Relaxed structures from a DFT study of the gas-phase reaction Hf(CH3)2Cp2 + SiCl(OSiH3)3 → Hf(CH3)Cp2Cl + Si(CH3)(OSiH3)3; second reactant: a molecular model of a chloride, surface modeled: silica

They can include metastable forms and fragments. Learned potentials proposed many of the starting structures.

A free molecule (11 C, 1 Cl, 13 H and 1 Hf atoms, singlet), relaxed in ωB97X-D3(BJ):
26
pbc="F F F"
Hf 0.19 0.437 0.077
C 2.206 -0.138 -0.744
H 2.256 -1.153 -1.177
H 2.499 0.57 -1.539
H 2.975 -0.08 0.044
C -1.141 -0.433 1.996
H -2.205 -0.202 2.049
C -0.099 0.323 2.582
H -0.214 1.266 3.114
C 1.127 -0.317 2.291
H 2.117 0.047 2.563
C 0.844 -1.494 1.548
H 1.579 -2.203 1.171
C -0.556 -1.568 1.365
H -1.093 -2.358 0.841
C -0.212 0.112 -2.39
H 0.619 -0.204 -3.018
C -1.105 -0.747 -1.701
H -1.09 -1.837 -1.727
C -2.039 0.064 -1.003
H -2.866 -0.294 -0.391
C -1.704 1.417 -1.237
H -2.204 2.287 -0.813
C -0.571 1.446 -2.094
H -0.051 2.342 -2.429
Cl 0.737 2.717 0.624

The products' complex (12 C, 1 Cl, 25 H, 1 Hf, 3 O and 4 Si atoms, singlet), relaxed in ωB97X-D3(BJ):
46
pbc="F F F"
Hf 1.401 -1.237 -0.95
C 3.504 -1.27 -1.75
H 3.847 -2.247 -2.133
H 4.208 -0.96 -0.96
H 3.6 -0.542 -2.574
C -2.747 -0.312 0.882
H -3 -0.769 1.851
H -3.636 -0.352 0.235
H -1.952 -0.908 0.414
C 1.462 -3.427 0.247
H 1.418 -4.35 -0.33
C 2.641 -2.743 0.636
H 3.659 -3.034 0.387
C 2.259 -1.599 1.378
H 2.929 -0.839 1.779
C 0.844 -1.588 1.473
H 0.243 -0.822 1.962
C 0.351 -2.716 0.778
H -0.696 -3.001 0.684
C -0.584 -0.583 -2.339
H -1.217 0.216 -1.955
C -0.723 -1.962 -2.06
H -1.516 -2.417 -1.469
C 0.338 -2.653 -2.709
H 0.505 -3.729 -2.699
C 1.117 -1.695 -3.404
H 2.004 -1.905 -3.999
C 0.559 -0.417 -3.162
H 0.953 0.535 -3.517
Si 0.386 2.245 2.752
H 0.822 3.368 1.892
H -0.012 2.781 4.081
H 1.488 1.273 2.944
O -0.909 1.464 2.116
Si -2.182 1.429 1.103
Cl 1.438 1.106 -0.351
O -1.809 2.046 -0.351
Si -1.156 3.3 -1.18
H -0.586 2.784 -2.447
H -0.114 3.991 -0.386
H -2.237 4.27 -1.499
O -3.375 2.33 1.769
Si -3.378 3.471 2.949
H -2.232 4.402 2.759
H -4.65 4.228 2.863
H -3.264 2.838 4.287
